Relaxed structures: P42/mnm RuO2(110) on P-4m2 InGaAs2(100) [zincblende (110)]

4 cells of RuO2(110) on 3 of InGaAs2(100), with [001] along [001]; the film is strained by −2.0% and −4.7% in the plane and +2.3% along its normal. The learned potential PET-MAD placed the film on the substrate, for up to three pairs of terminations. DFT then relaxed up to 6 Å on each side of the interface, with the rest of the substrate held and the rest of the film rigid, and the same atoms of each slab alone.

The interface (36 As, 18 Ga, 18 In, 64 O and 32 Ru atoms), relaxed in r2SCAN+rVV10:
168
Lattice="0 5.929 0 -12.3861 0 0 0 0 50.4" pbc="T T F"
As -10.328 4.101 6.91
As -6.199 4.101 6.91
As -2.07 4.101 6.91
In -8.263 5.509 7.548
In -4.135 5.509 7.548
In -0.006 5.509 7.548
Ga -10.32 2.978 9.11
Ga -6.192 2.978 9.11
Ga -2.063 2.978 9.11
As -8.257 1.605 9.156
As -4.128 1.605 9.156
As 0 1.605 9.156
As -10.321 4.307 11.225
As -6.193 4.307 11.225
As -2.064 4.307 11.225
In -8.256 5.923 11.248
In -4.128 5.923 11.248
In 0.001 5.923 11.248
As -8.257 1.602 13.297
As -4.129 1.602 13.297
As 0 1.602 13.297
Ga -10.322 2.965 13.297
Ga -6.193 2.965 13.297
Ga -2.064 2.965 13.297
In -8.257 0 15.362
In -4.129 0 15.362
In 0 0 15.362
As -10.322 4.327 15.362
As -6.193 4.327 15.362
As -2.064 4.327 15.362
As -8.257 1.602 17.426
As -4.129 1.602 17.426
As 0 1.602 17.426
Ga -10.322 2.965 17.426
Ga -6.193 2.965 17.426
Ga -2.064 2.965 17.426
In -8.257 0 19.49
In -4.129 0 19.49
In 0 0 19.49
As -10.322 4.327 19.49
As -6.193 4.327 19.49
As -2.064 4.327 19.49
As -8.257 1.602 21.555
As -4.129 1.602 21.555
As 0 1.602 21.555
Ga -10.322 2.965 21.555
Ga -6.193 2.965 21.555
Ga -2.064 2.965 21.555
In -8.257 0 23.619
In -4.129 0 23.619
In 0 0 23.619
As -10.322 4.327 23.619
As -6.193 4.327 23.619
As -2.064 4.327 23.619
Ga -6.194 2.899 25.636
As -8.269 1.576 25.719
As -4.119 1.576 25.719
As -0.001 1.611 25.691
Ga -10.343 2.969 25.666
Ga -2.045 2.969 25.667
As -10.419 4.452 27.637
As -1.97 4.452 27.638
In -8.208 5.769 27.712
In -4.181 5.769 27.711
As -6.195 4.129 27.755
In -0.002 0.242 27.916
Ga -10.245 3.104 29.63
Ga -2.147 3.106 29.632
As -8.307 1.557 29.666
As -4.084 1.558 29.664
As -0.003 1.822 30.053
Ga -6.194 3.095 30.062
O -9.427 3.872 31.149
O -2.97 3.871 31.149
O -9.223 0.987 31.169
O -3.172 0.986 31.169
Ru -6.196 3.928 32.445
O -7.517 5.327 32.399
O -4.875 5.327 32.404
O -11.242 5.407 32.416
O -1.15 5.406 32.412
Ru -0.003 1.054 32.487
O -7.352 2.372 32.517
O -5.041 2.372 32.521
Ru -9.362 5.378 32.496
Ru -3.03 5.379 32.496
Ru -6.196 0.8 32.601
O -11.052 2.434 32.639
Ru -9.218 2.441 32.584
Ru -3.175 2.44 32.584
O -1.341 2.434 32.635
Ru -0.003 3.835 32.591
O -9.246 0.909 33.811
O -3.147 0.909 33.812
O -9.3 3.945 33.824
O -3.091 3.945 33.823
O -6.201 0.923 34.512
O -0.007 0.942 34.491
O -6.201 3.917 34.505
O -0.008 3.918 34.518
O -10.508 2.422 35.747
O -8.085 2.436 35.748
O -4.315 2.436 35.743
Ru -9.29 0.936 35.754
Ru -3.109 0.936 35.755
Ru -6.2 2.435 35.757
O -1.892 2.422 35.753
Ru -0.007 2.416 35.773
Ru -9.302 3.924 35.763
Ru -3.098 3.924 35.763
O -10.53 5.399 35.759
O -8.061 5.391 35.785
Ru -6.2 5.376 35.783
O -4.339 5.391 35.779
O -1.869 5.399 35.765
Ru -0.007 5.406 35.766
O -6.199 0.944 37.06
O -0.006 0.944 37.06
O -6.199 3.909 37.06
O -0.006 3.909 37.06
O -9.301 0.945 37.706
O -3.108 0.945 37.706
O -9.301 3.909 37.706
O -3.108 3.909 37.706
Ru -6.205 0.945 39.031
Ru -0.012 0.945 39.031
O -11.182 2.428 39.005
Ru -9.301 2.427 38.971
O -7.419 2.428 38.999
O -4.989 2.428 39.005
Ru -3.108 2.427 38.971
O -1.226 2.428 38.999
Ru -6.205 3.91 39.031
Ru -0.012 3.91 39.031
O -11.182 5.393 39.005
Ru -9.301 5.391 38.971
O -7.419 5.392 38.999
O -4.989 5.393 39.005
Ru -3.108 5.391 38.971
O -1.226 5.392 38.999
O -9.296 0.944 40.238
O -3.103 0.944 40.238
O -9.296 3.909 40.238
O -3.103 3.909 40.238
O -6.208 0.942 40.982
O -0.015 0.942 40.982
O -6.208 3.907 40.982
O -0.015 3.907 40.982
Ru -9.303 0.941 42.11
Ru -3.11 0.941 42.11
Ru -9.303 3.905 42.11
Ru -3.11 3.905 42.11
O -10.514 2.423 42.272
O -8.093 2.425 42.28
Ru -6.207 2.425 42.32
O -4.321 2.423 42.272
O -1.9 2.425 42.28
Ru -0.014 2.425 42.32
O -10.514 5.388 42.272
O -8.093 5.389 42.28
Ru -6.207 5.39 42.32
O -4.321 5.388 42.272
O -1.9 5.389 42.28
Ru -0.014 5.39 42.32
O -6.206 0.943 43.487
O -0.013 0.943 43.487
O -6.206 3.908 43.487
O -0.013 3.908 43.487

The strained slab of P42/mnm RuO2(110) alone (64 O and 32 Ru atoms), relaxed in r2SCAN+rVV10:
96
Lattice="0 5.929 0 -12.3861 0 0 0 0 25.6" pbc="T T F"
O -9.313 3.943 6.559
O -3.12 3.942 6.559
O -9.304 0.978 6.87
O -3.111 0.978 6.87
Ru -9.298 2.557 7.903
Ru -3.101 2.557 7.903
Ru -9.294 5.328 7.902
Ru -3.106 5.328 7.903
O -11.193 2.47 8.023
O -7.4 2.469 7.984
O -4.996 2.469 8.019
O -1.202 2.47 7.988
O -11.189 5.416 8.019
O -7.395 5.415 7.987
O -5 5.416 8.022
O -1.207 5.416 7.984
Ru -6.198 0.98 8.157
Ru -0.005 0.977 8.157
Ru -6.199 3.94 8.198
Ru -0.006 3.945 8.198
O -9.291 0.978 9.24
O -3.095 0.978 9.24
O -9.29 3.943 9.331
O -3.096 3.943 9.331
O -6.215 0.979 10.025
O -0.022 0.977 10.025
O -6.216 3.942 10.042
O -0.022 3.944 10.042
Ru -9.306 0.979 11.185
Ru -3.113 0.979 11.186
O -10.529 2.451 11.25
O -8.086 2.451 11.266
Ru -6.211 2.458 11.319
O -4.336 2.451 11.251
O -1.893 2.451 11.266
Ru -0.018 2.458 11.318
Ru -9.307 3.943 11.258
Ru -3.114 3.943 11.258
O -10.529 5.435 11.25
O -8.086 5.435 11.266
Ru -6.211 5.427 11.318
O -4.336 5.435 11.251
O -1.893 5.435 11.266
Ru -0.018 5.427 11.319
O -6.209 0.978 12.569
O -0.016 0.978 12.569
O -6.209 3.942 12.569
O -0.016 3.942 12.569
O -9.31 0.979 13.215
O -3.118 0.979 13.215
O -9.31 3.943 13.215
O -3.118 3.943 13.215
Ru -6.214 0.979 14.541
Ru -0.021 0.979 14.541
O -11.192 2.462 14.515
Ru -9.311 2.461 14.481
O -7.429 2.462 14.508
O -4.999 2.462 14.515
Ru -3.118 2.461 14.481
O -1.236 2.462 14.508
Ru -6.214 3.944 14.541
Ru -0.021 3.944 14.541
O -11.192 5.426 14.515
Ru -9.311 5.425 14.481
O -7.429 5.426 14.508
O -4.999 5.426 14.515
Ru -3.118 5.425 14.481
O -1.236 5.426 14.508
O -9.306 0.978 15.748
O -3.113 0.978 15.748
O -9.306 3.943 15.748
O -3.113 3.943 15.748
O -6.218 0.976 16.491
O -0.025 0.976 16.491
O -6.218 3.941 16.491
O -0.025 3.941 16.491
Ru -9.313 0.975 17.619
Ru -3.12 0.975 17.619
Ru -9.313 3.939 17.619
Ru -3.12 3.939 17.619
O -10.524 2.457 17.781
O -8.102 2.459 17.789
Ru -6.217 2.459 17.829
O -4.33 2.457 17.781
O -1.909 2.459 17.789
Ru -0.024 2.459 17.829
O -10.524 5.421 17.781
O -8.102 5.423 17.789
Ru -6.217 5.424 17.829
O -4.33 5.421 17.781
O -1.909 5.423 17.789
Ru -0.024 5.424 17.829
O -6.216 0.977 18.996
O -0.023 0.977 18.996
O -6.216 3.941 18.996
O -0.023 3.941 18.996

The interface (36 As, 18 Ga, 18 In, 64 O and 32 Ru atoms), relaxed in r2SCAN+rVV10:
168
Lattice="0 5.929 0 -12.3861 0 0 0 0 50.4" pbc="T T F"
As -8.261 1.472 6.859
As -4.133 1.472 6.859
As -0.004 1.472 6.859
Ga -10.325 2.571 7.628
Ga -6.197 2.571 7.628
Ga -2.068 2.571 7.628
In -8.256 0.029 9.094
In -4.128 0.029 9.094
In 0.001 0.029 9.094
As -10.323 4.346 9.288
As -6.194 4.346 9.288
As -2.065 4.346 9.288
As -12.384 1.565 11.264
As -8.255 1.565 11.264
As -4.127 1.565 11.264
Ga -10.32 2.944 11.33
Ga -6.191 2.944 11.33
Ga -2.063 2.944 11.33
In -8.257 0 13.365
In -4.129 0 13.365
In 0 0 13.365
As -10.322 4.327 13.365
As -6.193 4.327 13.365
As -2.064 4.327 13.365
As -8.257 1.602 15.43
As -4.129 1.602 15.43
As 0 1.602 15.43
Ga -10.322 2.965 15.43
Ga -6.193 2.965 15.43
Ga -2.064 2.965 15.43
In -8.257 0 17.494
In -4.129 0 17.494
In 0 0 17.494
As -10.322 4.327 17.494
As -6.193 4.327 17.494
As -2.064 4.327 17.494
As -8.257 1.602 19.559
As -4.129 1.602 19.559
As 0 1.602 19.559
Ga -10.322 2.965 19.559
Ga -6.193 2.965 19.559
Ga -2.064 2.965 19.559
In -8.257 0 21.623
In -4.129 0 21.623
In 0 0 21.623
As -10.322 4.327 21.623
As -6.193 4.327 21.623
As -2.064 4.327 21.623
As -8.257 1.602 23.687
As -4.129 1.602 23.687
As 0 1.602 23.687
Ga -10.322 2.965 23.687
Ga -6.193 2.965 23.687
Ga -2.064 2.965 23.687
As -2.098 4.334 25.713
In -4.204 5.85 25.685
In -0.017 5.908 25.729
In -8.271 0.063 25.794
As -6.272 4.289 25.811
As -10.311 4.352 25.765
As -4.126 1.519 27.716
As -0.005 1.702 27.693
Ga -2.106 2.919 27.729
As -8.275 1.644 27.905
Ga -6.13 2.924 27.919
Ga -10.355 3.05 27.874
In -0.375 0.069 29.612
As -2.434 4.388 29.644
In -8.627 5.829 29.843
In -4.558 0.439 30.048
As -10.728 4.339 29.979
As -5.749 3.924 30.234
O -7.453 3.988 31.031
O -1.523 3.893 31.189
O -7.529 0.863 31.286
O -1.411 0.881 31.26
O -9.62 2.352 32.408
O -11.932 2.363 32.517
O -3.256 2.368 32.499
Ru -10.767 3.921 32.515
O -9.433 5.338 32.55
O -3.434 5.334 32.492
Ru -4.585 0.994 32.638
Ru -7.755 2.389 32.627
Ru -1.428 2.378 32.577
Ru -4.619 3.758 32.568
O -12.097 5.328 32.637
Ru -1.57 5.353 32.632
Ru -10.776 0.807 32.657
O -5.929 2.353 32.75
Ru -7.583 5.347 32.685
O -5.726 5.36 32.721
O -7.753 0.913 33.917
O -1.473 0.918 33.886
O -7.719 3.848 33.928
O -1.497 3.848 33.892
O -10.7 3.862 34.527
O -10.694 0.894 34.582
O -4.458 3.841 34.561
O -4.477 0.902 34.659
Ru -1.411 0.907 35.834
Ru -10.704 2.393 35.83
O -6.374 2.381 35.83
O -0.183 2.382 35.811
Ru -1.414 3.855 35.831
Ru -10.699 5.327 35.839
O -6.391 5.346 35.808
Ru -4.5 5.324 35.844
O -2.621 5.347 35.848
O -0.198 5.343 35.811
Ru -7.612 0.909 35.85
O -8.842 2.381 35.874
Ru -4.505 2.391 35.864
O -2.641 2.379 35.881
Ru -7.611 3.855 35.855
O -8.824 5.345 35.874
O -10.708 0.895 37.139
O -4.515 0.895 37.139
O -10.708 3.859 37.139
O -4.515 3.859 37.139
O -7.617 0.896 37.785
O -1.424 0.896 37.785
O -7.617 3.861 37.785
O -1.424 3.861 37.785
Ru -10.713 0.896 39.111
Ru -4.521 0.896 39.111
O -11.928 2.379 39.078
O -9.498 2.379 39.085
Ru -7.617 2.378 39.05
O -5.735 2.379 39.078
O -3.305 2.379 39.085
Ru -1.424 2.378 39.05
Ru -10.713 3.861 39.111
Ru -4.521 3.861 39.111
O -11.928 5.343 39.078
O -9.498 5.344 39.085
Ru -7.617 5.342 39.05
O -5.735 5.343 39.078
O -3.305 5.344 39.085
Ru -1.424 5.342 39.05
O -7.612 0.895 40.317
O -1.419 0.895 40.317
O -7.612 3.86 40.317
O -1.419 3.86 40.317
O -10.717 0.893 41.061
O -4.524 0.893 41.061
O -10.717 3.858 41.061
O -4.524 3.858 41.061
Ru -7.619 0.892 42.189
Ru -1.426 0.892 42.189
Ru -7.619 3.857 42.189
Ru -1.426 3.857 42.189
Ru -10.716 2.377 42.399
O -8.83 2.374 42.351
O -6.409 2.376 42.359
Ru -4.523 2.377 42.399
O -2.637 2.374 42.351
O -0.215 2.376 42.359
Ru -10.716 5.341 42.399
O -8.83 5.338 42.351
O -6.409 5.34 42.359
Ru -4.523 5.341 42.399
O -2.637 5.338 42.351
O -0.215 5.34 42.359
O -10.715 0.894 43.566
O -4.522 0.894 43.566
O -10.715 3.859 43.566
O -4.522 3.859 43.566
